Relaxed surfaces of GeP3Mg2Li (Cc)

Miller indices refer to the conventional cell with roughly a = 7.2 Å, b = 12.3 Å, c = 8.0 Å, beta = 124.0°. A slab's termination, or an adsorbate's site, needn't be the most stable one. Unless it was free, the lattice is the bulk crystal's, which may come from another functional.

A (010) slab (4 Ge, 4 Li, 8 Mg and 12 P atoms), relaxed in r2SCAN:
28
Lattice="7.1273 0 0 2.635 6.6442 0 0 0 24.652" pbc="T T F"
Li 7.512 5.081 6.871
P 7.429 2.684 7.23
P 5.289 5.983 7.216
Mg 0.488 0.312 7.786
Mg 5.169 3.561 7.803
Ge 8.38 3.313 9.219
P 8.499 5.756 9.196
Ge 6.214 6.624 9.217
P 3.553 2.453 9.341
P 7.351 2.565 11.204
P 5.181 5.951 11.19
Mg 2.726 6.591 11.236
Mg 4.951 3.479 11.309
Li 2.501 1.708 11.407
Li 6.065 1.708 13.245
Mg 1.387 3.479 13.343
P 3.787 2.565 13.448
Mg 6.289 6.591 13.416
P 8.744 5.951 13.462
P 7.117 2.453 15.311
Ge 4.816 3.313 15.433
Ge 2.65 6.624 15.435
P 4.935 5.756 15.456
Mg 1.605 3.561 16.848
Mg 4.052 0.312 16.866
P 3.865 2.684 17.422
P 8.852 5.983 17.436
Li 3.949 5.081 17.781

A (10-2) slab (12 Ge, 12 Li, 24 Mg and 36 P atoms), relaxed in r2SCAN with the first 28 atoms held:
84
Lattice="11.8088 0 0 0 12.1766 0 0 0 24.4753" pbc="T T F"
Ge 0.041 0.004 11.229
P 4.715 1.939 11.218
Li 9.027 3.966 11.238
Mg 0.249 4.13 11.17
P 4.407 6.116 11.229
P 10.311 6.061 11.229
Mg 6.154 8.047 11.17
Li 3.123 8.21 11.238
P 10.62 10.237 11.218
Ge 5.946 12.172 11.229
P 10.584 1.965 11.251
Mg 6.037 4.157 11.3
Mg 0.132 8.019 11.3
P 4.68 10.212 11.251
P 1.448 0.027 13.234
Mg 3.195 1.959 13.175
Li 0.164 2.122 13.243
P 7.661 4.149 13.223
Ge 2.987 6.084 13.234
Ge 8.892 6.093 13.234
P 1.757 8.028 13.223
Li 6.069 10.055 13.243
Mg 9.1 10.218 13.175
P 7.353 12.149 13.234
Mg 8.983 1.931 13.305
P 1.722 4.123 13.256
P 7.626 8.053 13.256
Mg 3.078 10.246 13.305
P 10.448 1.811 6.901
Li 3.022 3.942 6.899
Li 8.927 8.234 6.899
P 4.544 10.366 6.901
P 4.758 2.03 7.197
P 4.247 6.087 7.203
P 10.152 6.09 7.203
P 10.663 10.146 7.197
Mg 5.936 4.3 7.551
Mg 0.032 7.876 7.551
Ge 11.469 0.021 7.655
Mg 11.438 4.006 7.687
Mg 5.534 8.17 7.687
Ge 5.565 12.156 7.655
Mg 9.132 1.899 9.086
P 1.722 4.131 9.082
P 7.626 8.045 9.082
Mg 3.227 10.278 9.086
Mg 3.105 1.994 9.248
P 7.721 4.115 9.234
Ge 3.052 6.045 9.188
Ge 8.956 6.132 9.188
P 1.817 8.061 9.234
Mg 9.01 10.183 9.248
P 1.421 0.021 9.275
Li 6.157 2.13 9.262
Li 0.252 10.046 9.262
P 7.325 12.156 9.275
P 10.681 1.912 15.245
Mg 6.159 4.131 15.244
P 4.373 6.098 15.182
P 10.278 6.079 15.182
Mg 0.255 8.045 15.244
P 4.776 10.264 15.245
Ge 5.992 0.076 15.274
Li 3.156 3.993 15.252
Li 9.06 8.183 15.252
Ge 0.087 12.101 15.274
P 4.644 2.001 15.378
Mg 0.142 4.133 15.38
Mg 6.046 8.043 15.38
P 10.548 10.176 15.378
Mg 8.791 2.08 16.776
Ge 8.517 6.05 16.791
Ge 2.613 6.127 16.791
Mg 2.886 10.097 16.776
Mg 2.597 1.822 16.865
Mg 8.501 10.354 16.865
P 7.194 0.201 17.246
P 1.289 11.975 17.246
P 1.728 4.18 17.393
P 7.564 4.171 17.433
P 1.66 8.006 17.433
P 7.632 7.996 17.393
Li 5.891 2.25 17.604
Li 11.796 9.927 17.604

A (132) slab (10 Ge, 10 Li, 20 Mg and 30 P atoms), relaxed in r2SCAN with the first 14 atoms held:
70
Lattice="12.1026 0 0 -4.1074 11.6252 0 0 0 22.7845" pbc="T T F"
P 10.21 1.477 11.349
Mg 5.389 1.834 11.319
Li 8.137 2.719 11.328
P 3.384 3.288 11.258
P 2.128 7.24 11.344
Mg -2.593 7.519 11.319
P 7.43 9.088 11.279
Li 1.494 4.786 11.421
Mg 4.242 5.719 11.419
Mg -4.014 11.621 11.39
Ge -1.209 3.67 11.471
P 8.867 5.059 11.499
Ge 2.784 9.477 11.467
P 0.79 10.909 11.526
Li 7.926 2.828 6.797
Li 2.622 0.787 6.891
P 9.894 1.46 6.867
P 8.819 5.356 7.105
P 2.097 7.203 7.084
P 0.724 11.348 7.138
P 3.284 3.116 7.426
Mg 3.863 5.618 7.52
P 7.256 9.008 7.456
Mg 2.507 9.563 7.466
Mg 10.664 3.666 7.628
Mg 7.504 11.608 7.64
Ge 8.993 7.445 7.801
Ge 5.069 1.745 7.992
Mg 8.917 0.887 9.108
Mg 0.719 6.746 9.073
P -1.405 8.159 9.102
P 1.462 0.483 9.225
P 6.828 2.435 9.197
Li 3.376 7.635 9.24
Mg 7.494 4.936 9.257
Mg -0.535 10.622 9.31
Ge 2.054 2.742 9.437
P 5.484 6.346 9.372
Li -3.307 9.673 9.352
P 0.132 4.21 9.514
Ge 6.054 8.581 9.453
P 4.102 10.034 9.494
P -1.132 8.188 13.331
Li -3.224 9.444 13.303
P 4.035 9.986 13.347
P 6.93 2.332 13.428
Mg 2.138 2.687 13.418
P 0.084 4.23 13.384
Mg 6.081 8.598 13.371
P 1.593 0.179 13.524
Mg 9.07 0.727 13.491
Mg 0.866 6.706 13.467
Li 2.163 11.484 13.495
Ge 7.592 4.581 13.574
P 5.655 6.025 13.579
Ge -0.495 10.402 13.557
Mg 10.4 3.372 14.934
Ge 3.885 5.366 14.92
Ge 7.865 11.244 15.05
Mg 9.478 7.366 15.101
Mg 2.49 9.217 15.142
Mg 5.16 1.759 15.152
P 7.584 9.04 15.443
P 0.661 10.913 15.457
P 3.358 3.334 15.64
P 8.624 5.041 15.586
P 2.314 6.791 15.639
P 10.364 0.977 15.707
Li 1.286 4.583 15.881
Li 6.713 6.659 15.904

A (33-2) slab (10 Ge, 10 Li, 20 Mg and 30 P atoms), relaxed in r2SCAN with the first 14 atoms held:
70
Lattice="7.0597 0 0 -0.3721 19.886 0 0 0 22.8146" pbc="T T F"
P -0.034 2.511 11.267
Mg 6.871 9.907 11.279
P -0.218 12.46 11.322
Mg 0.107 0.002 11.413
P 4.454 5.822 11.359
Mg 4.334 13.219 11.351
P 4.315 15.772 11.387
Li 4.434 18.202 11.357
Mg 4.582 3.313 11.512
Ge 2.266 6.518 11.492
P 2.226 8.967 11.547
Li 6.69 14.885 11.451
Ge 2.087 16.461 11.487
P 2.087 18.911 11.52
P 4.529 15.906 6.838
Li 4.8 8.283 6.87
Li 2.269 11.854 6.951
P 4.453 5.933 7.145
P 1.95 9.323 7.139
P 1.813 19.128 7.076
Mg 4.803 3.527 7.404
P 0.113 2.493 7.456
P -0.055 12.545 7.472
Mg 2.195 6.847 7.58
Mg 2.339 16.65 7.582
Mg 4.722 13.746 7.821
Ge 0.383 0.164 7.877
Ge 0.109 10.304 7.956
Mg 5.472 16.577 9.006
P 5.645 9.158 9.129
Mg 3.33 0.016 9.198
Mg 5.716 6.606 9.241
P 5.486 19.155 9.25
Li 3.422 5.009 9.278
P 3.141 12.443 9.299
Li 5.733 1.689 9.39
P 3.368 2.56 9.365
Ge 1.137 3.287 9.439
Mg 3.216 9.966 9.383
Ge 1.002 13.286 9.484
P 0.89 15.696 9.502
P 1.041 5.72 9.56
Mg 1.137 3.235 13.331
P 0.887 15.757 13.343
P 1.158 5.762 13.441
Mg 5.751 6.466 13.376
Li 5.768 11.544 13.406
P 5.399 18.945 13.405
P 5.662 9.06 13.49
P 3.374 12.197 13.541
Mg 1.044 13.257 13.505
P 3.519 2.186 13.596
Li 0.994 8.212 13.559
Ge 3.414 9.775 13.599
Mg 5.467 16.403 13.638
Ge 3.208 19.641 13.586
Ge 5.102 3.225 14.908
Mg 2.918 6.699 14.99
Mg -0.1 19.829 15.033
Ge 4.765 13.36 15.106
Mg 2.343 16.598 15.151
Mg 0.056 10.101 15.374
P 2.369 9.066 15.51
P 0.019 2.411 15.566
P 4.89 5.336 15.614
P 6.776 12.527 15.585
P 2.227 19.091 15.597
Li 0.208 4.879 15.796
P 4.453 15.427 15.786
Li 2.516 1.617 15.918
